Relaxed point defects in Mg5ZnN4 (Pmmn)

Each is one defect in a periodic cell, named by the atoms that it adds and removes. Nearby atoms may have rearranged, and its site needn't be the most stable one. Unless it was free, the lattice is the bulk crystal's, which may come from another functional.

Mg in place of one N atom (Mg41N31Zn8, charge -3), relaxed in r2SCAN:
80
Lattice="0 0 10.269 -6.7041 -7.0533 5.1345 6.7041 -7.0533 5.1345" pbc="T T T"
Mg -0.415 -0.465 1.405
N -0.071 -1.831 2.961
Mg -0.066 -3.889 3.808
Mg 3.382 -3.889 3.767
Mg -3.458 -3.81 3.919
Zn 1.67 -1.806 4.023
N -1.55 -6.962 5.094
N 1.655 -7.039 5.137
N 4.851 -7.02 5.128
N 1.663 -3.626 5.066
N -1.742 -3.514 5.132
Mg 1.65 -5.299 6.241
Mg -5.06 -5.371 6.296
Zn -1.698 -5.246 6.271
Mg -0.051 -3.253 6.323
Mg 0.028 -7.374 6.392
Mg 3.265 -7.373 6.428
Mg -2.992 -7.417 6.538
Mg -0.117 -0.301 6.458
N 3.32 -5.307 7.418
N 0.011 -5.245 7.436
N -3.338 -5.293 7.537
N -0.143 -1.914 7.762
N -0.003 -8.715 7.934
N 3.34 -8.757 7.972
N -3.299 -8.867 8.069
Mg 3.291 -3.778 8.898
Mg 0.089 -3.745 8.929
Mg -3.395 -6.727 9.037
Mg 0.007 -6.622 8.959
Mg 3.335 -6.644 8.974
Mg -3.355 -3.881 9.05
Mg 0.114 -11.033 9.1
Mg -1.605 -8.839 9.184
Mg 4.974 -8.8 9.221
Zn 1.64 -8.741 9.153
N -1.63 -10.621 10.212
N -1.672 -3.506 10.242
N -5.017 -7.061 10.33
N -1.627 -7.051 10.257
N 1.68 -6.976 10.267
N 4.999 -7.02 10.254
N 1.694 -3.573 10.304
N 1.655 -10.388 10.408
Zn -1.639 -12.353 11.396
Mg -3.311 -10.4 11.406
Zn -1.647 -5.259 11.384
Mg 1.691 -5.262 11.402
Mg 0.038 -7.392 11.542
Mg -4.995 -5.329 11.515
Mg -0.058 -10.214 11.637
Mg 3.347 -10.21 11.631
Mg -3.169 -7.44 11.592
Mg 3.354 -7.375 11.558
Mg -0.048 -3.171 11.559
N 0.024 -5.293 12.567
N 3.349 -5.324 12.572
N -3.27 -5.116 12.582
N -0.031 -12.282 12.694
N -3.148 -9.102 12.821
N -0.018 -8.752 13.121
N 3.353 -8.763 13.112
Zn -4.955 -8.332 13.101
Mg 0.051 -6.712 14.084
Mg 3.28 -6.716 14.107
Mg 0.058 -13.74 14.158
Mg -0.006 -10.885 14.199
Mg -3.469 -6.465 14.227
Zn 1.675 -8.828 14.271
Mg 5.066 -8.774 14.301
Mg -1.763 -8.74 14.29
N -1.669 -10.522 15.406
N 1.683 -10.572 15.47
Mg -5.033 -8.537 15.487
Zn -1.694 -12.294 16.517
Mg -3.279 -10.178 16.667
Mg 3.404 -10.221 16.743
Mg -0.016 -10.234 16.773
N -0.046 -12.266 17.698
Mg 0.078 -13.674 19.355

Mg in place of one N atom (Mg41N31Zn8, charge +2, atomic moments summing to 0.5 μB), relaxed in r2SCAN:
80
Lattice="0 0 10.269 -6.7041 -7.0533 5.1345 6.7041 -7.0533 5.1345" pbc="T T T"
Mg -0.032 -0.57 1.149
N 0.054 -1.786 2.823
Mg 3.351 -3.903 3.801
Mg -3.338 -3.88 3.854
Mg 0.023 -3.899 3.885
N -1.668 -3.495 5.137
N 1.722 -7.008 5.161
N 1.719 -3.58 5.16
Zn -1.675 -5.292 6.301
Mg 1.735 -5.294 6.305
Mg -3.354 -7.405 6.425
Mg 0.011 -7.408 6.43
Mg 3.446 -7.424 6.371
Mg 0.011 -3.181 6.43
Mg 0.014 -0.329 6.388
N -3.438 -5.291 7.45
N 0.032 -5.292 7.469
N 3.486 -5.294 7.521
N -3.332 -8.85 7.903
N -0.011 -8.855 7.907
N -0.008 -1.738 7.912
N 3.347 -8.79 7.953
Mg 0.022 -10.954 8.927
Mg -6.339 -6.889 8.925
Mg 3.08 -6.855 8.904
Mg 3.08 -3.73 8.902
Mg -3.323 -6.716 8.993
Mg -0.012 -6.706 8.999
Mg -3.316 -3.868 8.992
Mg -0.01 -3.872 8.997
Zn 1.622 -8.888 9.084
Mg -1.675 -8.824 9.066
Mg 5.047 -8.78 9.102
Mg -1.671 -1.758 9.071
Zn -4.92 -8.925 9.155
N 5.032 -6.961 10.12
N -1.674 -10.559 10.188
N 1.668 -10.581 10.266
N -4.923 -7.13 10.327
N -1.657 -7.087 10.263
N 1.628 -7.073 10.293
N -1.655 -3.496 10.264
N 1.629 -3.512 10.294
Zn -1.448 -12.343 11.205
Mg 1.6 -12.344 11.323
Mg -0.037 -10.015 11.413
Mg -4.973 -5.294 11.364
Zn -1.685 -5.291 11.424
Mg 1.689 -5.293 11.381
Mg -3.264 -10.208 11.498
Mg 3.378 -7.393 11.508
Mg 3.348 -10.233 11.561
Mg -3.292 -7.418 11.585
Mg -0.009 -7.317 11.6
Mg -0.01 -3.268 11.601
N -3.333 -5.292 12.598
N 0.023 -5.293 12.593
N 3.35 -5.294 12.553
N 3.377 -8.787 13.04
N -3.356 -8.849 13.085
N 0.057 -8.802 13.089
Mg -1.615 -12.348 13.962
Mg 0.375 -10.758 14.048
Mg -3.334 -6.704 14.124
Mg 3.354 -6.685 14.071
Mg -1.655 -8.861 14.233
Zn -5.078 -8.749 14.221
Mg 0.027 -6.687 14.154
Zn 1.786 -8.716 14.289
N -1.672 -10.682 15.25
N 5.035 -7.076 15.328
N -5.035 -7.055 15.403
N -1.665 -7.091 15.404
N 1.784 -10.513 15.458
Mg 0.014 -10.257 16.645
Mg -3.326 -10.242 16.637
Zn -1.654 -12.346 16.669
Mg 3.412 -10.219 16.72
N 0.054 -12.346 17.675
Mg 0.026 -13.732 19.203

Mg in place of one N atom (Mg41N31Zn8, charge +4, atomic moments summing to 0.4 μB), loosely relaxed in r2SCAN:
80
Lattice="0 0 10.269 -6.7041 -7.0533 5.1345 6.7041 -7.0533 5.1345" pbc="T T T"
N 0.051 -1.764 2.745
Mg -3.38 -3.852 3.785
Mg 0.038 -3.936 3.881
Mg 3.309 -3.935 3.881
Mg -1.655 -1.753 3.99
N 1.674 -6.968 5.079
N -1.666 -3.479 5.082
N 1.674 -3.485 5.17
Zn -1.593 -5.162 6.214
Mg 1.675 -5.203 6.279
Mg 0.131 -7.374 6.358
Mg 3.225 -7.374 6.355
Mg -5.026 -5.296 6.358
Mg -0.036 -3.117 6.448
Mg -0.007 -0.319 6.424
Mg -5.027 -8.761 6.648
Mg -2.655 -7.348 6.689
Mg 6.025 -7.339 6.67
N -3.291 -5.389 7.402
N 0.014 -5.192 7.451
N 3.338 -5.195 7.451
N -3.406 -8.827 7.886
N -0.051 -8.771 7.883
N 3.391 -8.773 7.883
N -0.055 -1.672 7.981
Mg 0.021 -10.908 8.925
Mg 3.365 -6.652 8.93
Mg -0.025 -6.65 8.93
Mg -3.371 -3.88 8.901
Zn 1.672 -8.748 9.044
Mg -3.434 -6.64 9.04
Mg -0.004 -3.832 9.015
Mg 3.347 -3.833 9.017
Mg -1.698 -8.806 9.135
Zn -5.028 -8.809 9.348
N 1.676 -10.638 10.237
N -1.688 -10.532 10.221
N -1.712 -7.065 10.219
N 5.061 -7.066 10.211
N 1.673 -6.973 10.215
N -1.734 -3.537 10.208
N -5.029 -7.039 10.309
N 1.673 -3.299 10.395
Zn -1.766 -12.213 11.349
Zn -1.734 -5.35 11.351
Mg 1.674 -5.216 11.405
Mg 0.002 -10.179 11.477
Mg 3.354 -10.173 11.473
Mg -0.003 -7.387 11.493
Mg 3.357 -7.383 11.49
Mg -3.317 -10.17 11.584
Mg -3.344 -7.368 11.57
Mg -0.298 -3.316 11.624
N -0.058 -12.437 12.531
N -0.029 -5.264 12.542
N 3.382 -5.266 12.539
N -3.354 -5.289 12.569
N 0.007 -8.815 13.024
N 3.342 -8.813 13.021
N -3.307 -8.728 13.124
Mg 0.015 -10.935 14.039
Zn -5.035 -8.795 13.99
Mg 0.076 -6.715 14.029
Mg 3.265 -6.714 14.029
Mg -3.08 -6.659 14.054
Mg 0.079 -13.698 14.167
Zn 1.676 -8.844 14.182
Mg -1.605 -8.827 14.266
Mg 4.955 -8.827 14.264
N -1.621 -10.589 15.34
N 1.676 -10.616 15.348
N 4.884 -7.029 15.346
N -1.535 -7.031 15.352
Zn -1.619 -12.402 16.473
Mg 1.673 -12.329 16.556
Mg 0.021 -10.217 16.626
Mg 3.331 -10.213 16.623
Mg -3.052 -10.375 16.759
N -0.003 -12.335 17.7
Mg -0.283 -13.71 19.176

Mg in place of one N atom (Mg41N31Zn8, charge -2, atomic moments summing to 0.4 μB), loosely relaxed in r2SCAN:
80
Lattice="0 0 10.269 -6.7041 -7.0533 5.1345 6.7041 -7.0533 5.1345" pbc="T T T"
N -0.061 -1.829 2.937
Mg -0.055 -3.892 3.828
Mg 3.371 -3.889 3.786
Mg -3.427 -3.792 3.891
Zn 1.673 -1.806 4.015
N -1.541 -6.968 5.086
N 1.659 -7.04 5.135
N 4.853 -7.026 5.116
N 1.663 -3.605 5.082
N -1.734 -3.508 5.136
Mg 1.646 -5.286 6.245
Mg -5.064 -5.43 6.322
Zn 5.026 -5.287 6.266
Zn -1.669 -5.238 6.278
Mg -0.046 -3.225 6.347
Mg 0.045 -7.385 6.394
Mg 3.257 -7.38 6.426
Mg 6.272 -7.498 6.548
Mg -2.954 -7.428 6.542
Mg -0.11 -0.29 6.461
N 3.312 -5.295 7.429
N -3.334 -5.314 7.509
N 0.014 -5.239 7.452
N -0.127 -1.879 7.804
N -0.006 -8.745 7.943
N 3.351 -8.766 7.973
N -3.301 -8.863 8.05
Mg 3.286 -3.759 8.91
Mg 0.086 -3.733 8.945
Mg -3.411 -6.726 9.03
Mg 0.001 -6.621 8.972
Mg 3.346 -6.64 8.98
Mg -3.35 -3.898 9.031
Mg 0.071 -10.975 9.055
Zn 1.65 -8.748 9.148
Mg -1.623 -8.828 9.19
Mg 4.993 -8.796 9.219
N -1.639 -10.611 10.224
N -1.675 -3.499 10.248
N -5.02 -7.063 10.33
N -1.644 -7.044 10.255
N 1.681 -6.988 10.27
N 5.014 -7.023 10.26
N 1.688 -3.521 10.323
N 1.658 -10.502 10.363
Mg -3.319 -10.365 11.429
Zn -1.654 -5.258 11.386
Mg 1.685 -5.252 11.398
Mg 0.024 -7.392 11.544
Mg -5 -5.338 11.537
Mg -0.042 -10.242 11.62
Mg 3.335 -10.24 11.614
Mg -3.185 -7.429 11.582
Mg 3.36 -7.383 11.558
Mg -0.054 -3.18 11.57
N 0.018 -5.284 12.564
N 3.345 -5.31 12.567
N -3.269 -5.123 12.598
N -0.044 -12.314 12.668
N -3.162 -9.061 12.852
N -0.003 -8.773 13.106
N 3.344 -8.788 13.098
Zn -4.956 -8.273 13.131
Mg 0.07 -6.705 14.079
Mg 3.269 -6.71 14.097
Mg 0.066 -13.741 14.161
Mg -0.008 -10.908 14.174
Mg -3.379 -6.488 14.214
Mg -1.729 -8.759 14.278
Zn 1.677 -8.845 14.272
Mg 5.037 -8.79 14.287
N -1.667 -10.525 15.4
N 1.681 -10.601 15.456
Mg -5.023 -8.471 15.524
Zn -1.695 -12.296 16.521
Mg -3.276 -10.189 16.675
Mg -0.013 -10.236 16.744
Mg 3.392 -10.223 16.727
N -0.055 -12.266 17.718
Mg 0.001 -13.68 19.337

Zn in place of one N atom (Mg40N31Zn9, charge +1), loosely relaxed in r2SCAN:
80
Lattice="0 0 10.269 -6.7041 -7.0533 5.1345 6.7041 -7.0533 5.1345" pbc="T T T"
N -0.03 -1.777 2.905
Mg -3.391 -3.9 3.848
Mg -0.002 -3.873 3.852
Mg 3.358 -3.866 3.856
Zn 1.678 -1.794 4.063
N -1.457 -7.027 5.122
N -1.717 -3.54 5.117
N 1.689 -7.011 5.155
N 1.676 -3.523 5.18
Mg -5.018 -5.478 6.343
Zn -1.624 -5.269 6.281
Zn 4.983 -5.27 6.29
Mg 1.68 -5.227 6.302
Mg 0.12 -7.394 6.426
Mg 3.258 -7.401 6.429
Mg -0.092 -3.202 6.384
Mg -0.107 -0.264 6.401
Mg 6.255 -7.46 6.545
Mg -2.845 -7.491 6.572
N -3.31 -5.377 7.467
N 0.022 -5.215 7.491
N 3.337 -5.208 7.495
N -0.168 -1.743 7.837
N -0.007 -8.797 7.952
N 3.344 -8.811 7.954
N -3.31 -8.845 8.084
Mg 0.032 -10.982 8.999
Mg -3.413 -6.761 9.005
Mg -0.008 -6.644 8.991
Mg 3.343 -6.644 8.989
Mg -3.362 -3.945 8.996
Mg 0.021 -3.801 9.017
Mg 3.31 -3.798 9.032
Zn 1.668 -8.793 9.114
Mg -1.62 -8.826 9.218
Mg 4.981 -8.821 9.188
N 5.001 -7.04 10.246
N 1.68 -10.714 10.291
N -1.632 -10.598 10.273
N -5.034 -7.053 10.341
N -1.659 -7.038 10.265
N 1.673 -7.018 10.278
N -1.692 -3.51 10.28
N 1.661 -3.421 10.336
Zn -1.645 -5.272 11.426
Mg 1.675 -5.255 11.421
Zn 4.984 -5.27 11.419
Mg -3.259 -10.242 11.535
Mg -5.036 -5.304 11.471
Mg 0.041 -10.299 11.576
Mg 3.332 -10.297 11.568
Mg -0.005 -7.427 11.559
Mg 3.354 -7.431 11.554
Mg -3.265 -7.311 11.551
Mg -0.047 -3.141 11.594
N -0.023 -12.428 12.6
N -3.338 -5.336 12.626
N 0.016 -5.266 12.59
N 3.332 -5.267 12.595
N -3.223 -8.775 13.008
N 0.01 -8.86 13.078
N 3.331 -8.861 13.073
Zn -5.053 -8.735 13.234
Mg 0.055 -13.806 14.137
Mg -0.001 -10.992 14.137
Mg 0.119 -6.679 14.105
Mg 3.252 -6.681 14.104
Mg -3.124 -6.71 14.183
Zn 1.676 -8.865 14.255
Mg -1.604 -8.82 14.331
Mg 4.948 -8.83 14.314
N -1.672 -10.565 15.415
N 1.671 -10.623 15.439
N 4.835 -7.05 15.396
Zn -4.96 -8.281 15.647
Mg -3.315 -10.172 16.731
Mg -0.025 -10.228 16.707
Mg 3.361 -10.226 16.699
N -0.031 -12.385 17.748
Mg -0.218 -13.782 19.29

Zn in place of one N atom (Mg40N31Zn9, charge +3), relaxed in r2SCAN:
80
Lattice="0 0 10.269 -6.7041 -7.0533 5.1345 6.7041 -7.0533 5.1345" pbc="T T T"
N 0.07 -1.758 2.738
Mg -3.374 -3.86 3.795
Mg 0.036 -3.94 3.88
Mg 3.314 -3.94 3.879
Mg -1.649 -1.752 3.973
N 1.674 -6.989 5.091
N -1.66 -3.478 5.084
N 1.675 -3.492 5.156
Zn -1.587 -5.175 6.231
Mg -5.027 -5.36 6.344
Mg 1.675 -5.223 6.268
Mg 0.097 -7.382 6.368
Mg 3.257 -7.381 6.367
Mg -0.018 -3.11 6.441
Mg -0.002 -0.323 6.42
Zn -5.026 -8.599 6.526
Mg -2.809 -7.33 6.596
Mg 6.174 -7.325 6.582
N -3.295 -5.345 7.41
N 0.023 -5.203 7.45
N 3.328 -5.205 7.451
N -3.425 -8.819 7.875
N -0.038 -8.785 7.899
N 3.385 -8.787 7.898
N -0.022 -1.684 7.983
Mg 0.018 -10.913 8.932
Mg -0.014 -6.654 8.937
Mg 3.359 -6.654 8.938
Mg -3.363 -3.867 8.917
Mg -3.416 -6.629 9.03
Mg 0.018 -3.817 8.994
Mg 3.323 -3.818 8.996
Mg -1.704 -8.804 9.113
Zn 1.676 -8.77 9.055
Zn -5.027 -8.806 9.297
N 1.677 -10.665 10.242
N -1.692 -10.531 10.222
N -1.706 -7.066 10.219
N 5.058 -7.067 10.212
N 1.675 -7.003 10.229
N -1.71 -3.527 10.221
N -5.028 -7.031 10.291
N 1.673 -3.376 10.387
Zn -1.77 -12.226 11.367
Zn -1.716 -5.335 11.368
Mg 1.675 -5.256 11.408
Zn 5.066 -5.337 11.357
Mg 0.006 -10.225 11.498
Mg 3.349 -10.224 11.498
Mg -0.015 -7.414 11.497
Mg 3.371 -7.414 11.495
Mg -3.333 -10.163 11.576
Mg -3.347 -7.373 11.563
Mg -0.207 -3.297 11.596
N -0.054 -12.396 12.541
N 3.372 -5.273 12.548
N -3.354 -5.291 12.567
N -0.019 -5.271 12.55
N 0.001 -8.826 13.033
N 3.348 -8.827 13.033
N -3.339 -8.74 13.123
Mg 0.068 -6.719 14.04
Mg 3.274 -6.719 14.04
Mg 0.004 -10.922 14.054
Mg -3.137 -6.676 14.059
Mg 0.064 -13.689 14.155
Zn 1.675 -8.843 14.195
Zn -5.034 -8.71 14.17
Mg -1.627 -8.824 14.258
Mg 4.978 -8.825 14.258
N -1.552 -7.029 15.346
N 4.9 -7.026 15.344
N -1.646 -10.58 15.352
N 1.675 -10.608 15.361
Mg 1.674 -12.324 16.549
Mg 0.004 -10.218 16.638
Mg 3.347 -10.214 16.636
Mg -3.144 -10.354 16.731
N -0.002 -12.337 17.698
Mg -0.23 -13.724 19.181

Zn in place of one N atom (Mg40N31Zn9, charge +5), loosely relaxed in r2SCAN:
80
Lattice="0 0 10.269 -6.7041 -7.0533 5.1345 6.7041 -7.0533 5.1345" pbc="T T T"
Zn 1.676 -1.926 1.652
N 0.047 -1.765 2.765
Mg -3.403 -3.821 3.775
Mg 0.032 -3.974 3.918
Mg 3.32 -3.975 3.921
Mg -1.667 -1.759 3.992
Zn 1.679 -1.78 4.295
N 1.674 -6.985 5.113
N -1.668 -3.487 5.087
N 1.676 -3.507 5.193
Zn -1.598 -5.177 6.235
Mg 1.677 -5.215 6.316
Mg 0.109 -7.394 6.374
Mg 3.247 -7.397 6.368
Mg 0.006 -0.329 6.389
Mg -0.05 -3.134 6.471
Mg -2.748 -7.368 6.622
Mg 6.12 -7.362 6.603
N -3.295 -5.434 7.379
N 0.006 -5.17 7.472
N 3.349 -5.168 7.474
N -3.404 -8.825 7.905
N -0.045 -8.79 7.892
N 3.385 -8.793 7.889
N -0.071 -1.628 7.986
Mg 0.046 -10.878 8.914
Mg -0.033 -6.636 8.938
Mg 3.373 -6.637 8.936
Mg -3.367 -3.908 8.886
Zn 1.672 -8.717 9.036
Mg -3.432 -6.677 9.015
Mg -0.01 -3.833 9.043
Mg 3.353 -3.829 9.047
Mg -1.688 -8.813 9.137
N -1.681 -10.541 10.226
N -1.714 -7.072 10.213
N 5.063 -7.07 10.204
N 1.673 -6.949 10.217
N -1.742 -3.538 10.199
N 1.678 -10.614 10.25
N -5.029 -7.044 10.292
N 1.673 -3.276 10.398
Zn -1.744 -5.35 11.307
Zn -1.756 -12.228 11.372
Mg 1.673 -5.206 11.431
Mg 1.68 -12.235 11.544
Mg -0.013 -10.126 11.457
Mg 3.374 -10.119 11.452
Mg -3.358 -7.374 11.537
Mg -0.003 -7.358 11.501
Mg 3.357 -7.354 11.495
Mg -3.297 -10.186 11.61
Mg -0.36 -3.311 11.653
N -0.052 -12.485 12.506
N -3.354 -5.238 12.533
N -0.045 -5.272 12.554
N 3.397 -5.274 12.553
N 0.003 -8.802 13.027
N 3.343 -8.797 13.023
N -3.292 -8.679 13.132
Zn -5.036 -8.798 13.903
Mg -2.904 -6.59 13.94
Mg 6.239 -6.589 13.926
Mg 0.009 -10.963 14.024
Mg 0.113 -6.738 14.042
Mg 3.227 -6.74 14.04
Mg 0.077 -13.736 14.139
Zn 1.675 -8.878 14.18
Mg -1.597 -8.836 14.281
Mg 4.946 -8.835 14.276
N -1.613 -10.594 15.334
N 1.675 -10.632 15.318
N -1.534 -7.03 15.356
N 4.883 -7.029 15.351
Zn -1.608 -12.403 16.435
Mg 1.673 -12.335 16.526
Mg 0.039 -10.227 16.619
Mg 3.313 -10.225 16.614
Mg -2.987 -10.369 16.793
N 0 -12.286 17.667

Zn in place of one N atom (Mg40N31Zn9, charge -1), relaxed in r2SCAN:
80
Lattice="0 0 10.269 -6.7041 -7.0533 5.1345 6.7041 -7.0533 5.1345" pbc="T T T"
Mg -0.153 -0.528 1.336
N 0.007 -2.002 2.844
Mg 0.013 -3.91 3.828
Mg 3.27 -3.851 3.798
Mg -3.372 -3.883 3.859
Mg -1.645 -1.818 4.028
Zn 1.673 -1.811 4.006
N -1.694 -7.018 5.145
N -1.695 -3.565 5.149
N 1.686 -7.012 5.167
N 1.685 -3.575 5.165
Zn -1.71 -5.292 6.325
Mg 1.737 -5.293 6.307
Mg -0.014 -7.365 6.408
Mg 3.452 -7.351 6.422
Mg -3.413 -7.324 6.43
Mg -0.012 -3.221 6.41
Mg 0.022 -0.389 6.509
N -3.5 -5.292 7.445
N 0.027 -5.293 7.447
N 3.525 -5.301 7.439
N -3.402 -8.74 7.927
N 3.41 -8.785 7.955
N 0.038 -8.742 7.955
N 0.037 -1.838 7.953
Mg 0.063 -10.909 9.03
Mg -1.691 -8.758 9.016
Mg -3.422 -6.712 8.988
Mg 0.06 -6.713 8.96
Mg 3.467 -6.732 8.991
Mg -3.418 -3.875 8.99
Mg 0.062 -3.874 8.96
Mg 3.481 -3.859 8.988
Mg -1.689 -1.829 9.02
Zn 1.722 -8.789 9.113
N -1.765 -10.446 10.088
N -1.655 -7.051 10.228
N 1.736 -7.022 10.249
N 1.738 -3.565 10.247
N -1.654 -3.538 10.228
N 1.67 -10.54 10.28
N 5.057 -7.177 10.394
N -4.984 -7.103 10.37
Zn -1.515 -12.349 10.565
Mg 1.425 -12.348 11.378
Mg -4.998 -5.294 11.44
Zn -1.69 -5.296 11.387
Mg 1.764 -5.292 11.367
Mg 0.036 -7.28 11.549
Mg 0.034 -3.306 11.549
Mg -3.246 -10.296 11.557
Mg 3.289 -10.312 11.569
Mg -0.167 -10.056 11.609
Mg -3.27 -7.459 11.562
Mg 3.373 -7.487 11.555
N 0.046 -5.292 12.528
N -3.322 -5.29 12.605
N 3.363 -5.298 12.597
Zn -0.927 -12.338 12.736
N -3.29 -8.858 13.085
N 3.306 -8.895 13.064
N 0.012 -8.58 13.114
Mg -3.371 -6.699 14.125
Mg 0.019 -6.675 14.097
Mg 3.272 -6.74 14.071
Zn -4.977 -8.854 14.24
Mg 0.065 -13.875 14.279
Mg 0.058 -10.814 14.287
Mg -1.644 -8.766 14.295
Zn 1.674 -8.774 14.275
N 4.943 -7.197 15.23
N -5.03 -7.101 15.408
N -1.647 -10.456 15.537
N 1.72 -10.535 15.503
Zn -1.647 -12.343 16.607
Mg 3.435 -10.189 16.703
Mg -3.335 -10.143 16.686
Mg 0.025 -10.195 16.786
N 0.044 -12.346 17.766
Mg 0.067 -13.79 19.294

Zn in place of one N atom (Mg40N31Zn9, charge -3), relaxed in r2SCAN:
80
Lattice="0 0 10.269 -6.7041 -7.0533 5.1345 6.7041 -7.0533 5.1345" pbc="T T T"
N -0.074 -1.836 2.907
Mg -0.061 -3.901 3.634
Mg 3.395 -3.903 3.619
Mg -3.45 -3.808 3.872
Zn 1.669 -1.791 3.942
N 1.668 -3.649 4.992
N -1.519 -7.035 5.143
N -1.724 -3.567 5.073
N 1.672 -7.115 5.19
N 4.865 -7.061 5.154
Mg 1.67 -5.321 6.21
Mg -0.005 -3.214 6.201
Zn -1.62 -5.252 6.273
Zn 4.986 -5.273 6.267
Mg -5.039 -5.33 6.411
Mg 0.054 -7.405 6.478
Mg 3.286 -7.407 6.487
Mg -0.076 -0.311 6.483
Mg 6.343 -7.37 6.608
Mg -2.994 -7.337 6.607
N 0.04 -5.372 7.424
N 3.313 -5.381 7.416
N -3.274 -5.244 7.564
N -0.135 -1.957 7.707
N -3.295 -8.879 8.03
N 0.001 -8.819 7.986
N 3.339 -8.829 7.992
Mg 0.067 -3.851 8.842
Mg 3.3 -3.856 8.833
Mg 0.094 -10.914 9.022
Mg 0.031 -6.657 9.04
Mg 3.303 -6.655 9.042
Mg -3.316 -3.821 9.038
Mg -3.395 -6.664 9.083
Mg -1.606 -1.74 9.126
Mg -1.646 -8.826 9.193
Zn 1.664 -8.782 9.192
Mg 4.993 -8.81 9.201
N 1.684 -3.811 10.147
N -1.637 -10.64 10.188
N -1.658 -7.054 10.281
N 1.673 -7.096 10.326
N -5.03 -7.038 10.348
N 5.004 -7.039 10.275
N -1.603 -3.471 10.253
N 1.672 -10.523 10.385
Mg -3.349 -10.302 11.315
Mg 0.228 -2.815 11.274
Mg 1.681 -5.328 11.437
Zn -1.549 -5.202 11.412
Zn 4.903 -5.195 11.418
Mg -0.055 -10.263 11.615
Mg 3.392 -10.263 11.611
Mg -3.269 -7.392 11.624
Mg -0.01 -7.421 11.616
Mg 3.369 -7.421 11.619
N 0.031 -5.484 12.615
N 3.33 -5.499 12.619
N -3.275 -5.188 12.57
N -0.08 -12.269 12.71
N -3.201 -9.063 12.812
N 3.36 -8.855 13.134
N -0.017 -8.847 13.136
Zn -4.999 -8.578 13.543
Mg 0.036 -13.696 14.215
Mg -0.043 -10.854 14.182
Mg 0.087 -6.772 14.162
Mg 3.264 -6.775 14.17
Mg -3.248 -6.466 14.241
Zn 1.675 -8.866 14.283
Mg -1.765 -8.773 14.256
N -1.746 -10.504 15.406
N 1.678 -10.588 15.471
Zn -5.027 -7.572 15.581
Mg -3.571 -9.848 16.394
Mg 1.683 -12.327 16.626
Mg -0.089 -10.235 16.74
Mg 3.451 -10.233 16.729
N -0.066 -12.271 17.703
Mg -0.111 -13.582 19.361

Zn in place of one N atom (Mg40N31Zn9, charge +2, atomic moments summing to 0.4 μB), relaxed in r2SCAN:
80
Lattice="0 0 10.269 -6.7041 -7.0533 5.1345 6.7041 -7.0533 5.1345" pbc="T T T"
N -0.024 -1.781 2.892
Mg -3.389 -3.89 3.841
Mg 0.004 -3.88 3.873
Mg 3.347 -3.874 3.876
Zn 1.676 -1.791 4.048
N 1.681 -7.009 5.148
N -1.711 -3.532 5.123
N 1.675 -3.506 5.19
Zn -1.62 -5.253 6.278
Zn 4.974 -5.251 6.285
Mg 1.678 -5.224 6.303
Mg 0.109 -7.399 6.421
Mg 3.255 -7.403 6.422
Mg -5.022 -5.434 6.368
Mg -0.09 -3.187 6.403
Mg -0.096 -0.269 6.402
Mg -2.855 -7.454 6.606
Mg 6.236 -7.44 6.589
N -3.306 -5.395 7.46
N 0.018 -5.207 7.488
N 3.338 -5.206 7.49
N -0.007 -8.801 7.946
N 3.352 -8.81 7.946
N -0.156 -1.719 7.877
N -3.323 -8.842 8.046
Mg 0.032 -10.953 8.982
Mg -3.418 -6.754 9.018
Mg -0.008 -6.641 8.988
Mg 3.35 -6.642 8.987
Mg -3.358 -3.948 8.987
Mg 0.027 -3.81 9.029
Mg 3.316 -3.809 9.035
Zn 1.674 -8.778 9.1
Mg -1.631 -8.822 9.198
Mg 4.989 -8.82 9.183
N 5.01 -7.042 10.249
N 1.678 -10.714 10.285
N -1.639 -10.588 10.267
N -5.03 -7.06 10.343
N -1.662 -7.042 10.259
N 1.675 -7.01 10.275
N -1.684 -3.517 10.277
N 1.671 -3.397 10.361
Zn -1.647 -5.283 11.422
Mg 1.675 -5.259 11.436
Zn 4.995 -5.283 11.419
Mg -3.26 -10.235 11.544
Mg 3.356 -7.43 11.547
Mg -3.261 -7.319 11.546
Mg -5.032 -5.306 11.465
Mg 0.034 -10.282 11.561
Mg 3.329 -10.28 11.556
Mg -0.003 -7.428 11.55
Mg -0.078 -3.182 11.627
N -0.034 -12.444 12.593
N -3.335 -5.329 12.615
N 0.011 -5.263 12.598
N 3.34 -5.262 12.6
N -3.217 -8.765 13.028
N 0.012 -8.857 13.071
N 3.335 -8.857 13.067
Zn -5.04 -8.726 13.234
Mg 0.062 -13.803 14.149
Mg 0 -10.996 14.125
Mg -3.116 -6.704 14.139
Mg 0.1 -6.693 14.099
Mg 3.256 -6.691 14.099
Zn 1.677 -8.872 14.244
Mg -1.592 -8.833 14.32
Mg 4.939 -8.837 14.315
N -1.672 -10.569 15.413
N 1.674 -10.631 15.424
N 4.867 -7.054 15.396
N -1.506 -7.047 15.395
Zn -5 -8.377 15.692
Mg -0.012 -10.232 16.697
Mg 3.361 -10.231 16.692
Mg -3.274 -10.232 16.767
N -0.022 -12.378 17.746
Mg -0.237 -13.762 19.261
